Relaxed point defects in AlFe3Ni4 (I4/mmm)

Each is one defect in a periodic cell, named by the atoms that it adds and removes. Nearby atoms may have rearranged, and its site needn't be the most stable one. Unless it was free, the lattice is the bulk crystal's, which may come from another functional.

One interstitial H atom (Al8Fe24HNi32, net moment 87.5 μB), relaxed in r2SCAN with the lattice free:
65
Lattice="5.1211 5.1211 -6.9676 5.1211 5.1211 6.9676 5.1211 -5.1211 6.9676" pbc="T T T"
Ni 6.403 3.861 -5.218
Fe 5.123 2.581 -3.476
Ni 3.836 1.306 -1.73
Ni 6.41 1.306 -1.73
Ni 8.962 1.299 -1.734
Ni 6.41 3.856 -1.73
Ni 8.962 3.862 -1.734
Fe 2.558 0.027 0.006
Al 5.123 0.024 0
Fe 7.688 0.027 0.006
Al 10.244 0.016 0.021
Fe 5.123 2.581 0.011
Fe 7.686 2.581 0.026
Fe 7.688 5.135 0.006
Al 10.244 5.145 0.021
Fe 10.244 7.702 0.008
Fe 10.244 2.581 0.108
Ni 3.834 -1.256 1.727
Ni 6.412 -1.256 1.727
Ni 8.964 -1.26 1.75
Ni 3.843 1.301 1.75
Ni 6.403 1.301 1.75
Ni 6.403 3.861 1.75
Ni 8.964 6.422 1.75
Ni 11.524 6.422 1.75
Ni 8.96 1.292 1.772
Ni 11.529 1.292 1.772
Ni 8.96 3.869 1.772
Ni 11.529 3.869 1.772
Al 2.559 -2.54 3.478
Al 7.687 -2.54 3.478
Fe 2.569 0.016 3.493
Fe 5.123 0.018 3.473
Fe 7.677 0.016 3.493
Fe 10.244 0.009 3.502
Fe 5.123 2.581 3.488
Al 7.68 2.581 3.499
Fe 10.244 2.581 3.5
Al 12.809 2.581 3.499
Fe 7.677 5.146 3.493
Fe 10.244 5.152 3.502
Ni 6.405 -3.822 5.233
H 5.123 -2.54 5.233
Ni 6.405 -1.259 5.233
Ni 8.957 -1.265 5.237
Ni 3.848 1.294 5.23
Ni 6.398 1.294 5.23
Ni 8.962 1.298 5.233
Ni 11.527 1.298 5.233
Ni 6.398 3.867 5.23
Ni 8.962 3.863 5.233
Ni 11.527 3.863 5.233
Fe 7.681 -2.54 6.994
Fe 7.679 0.014 6.973
Al 10.244 0.016 6.968
Fe 7.672 2.581 6.965
Fe 10.244 2.581 6.967
Fe 12.816 2.581 6.965
Ni 8.964 -1.26 8.717
Ni 8.956 1.296 8.695
Ni 11.533 1.296 8.695
Fe 10.244 0.022 10.44
Fe 10.244 2.581 10.359
Fe 7.69 0.025 10.461
Ni 8.969 -1.254 12.197
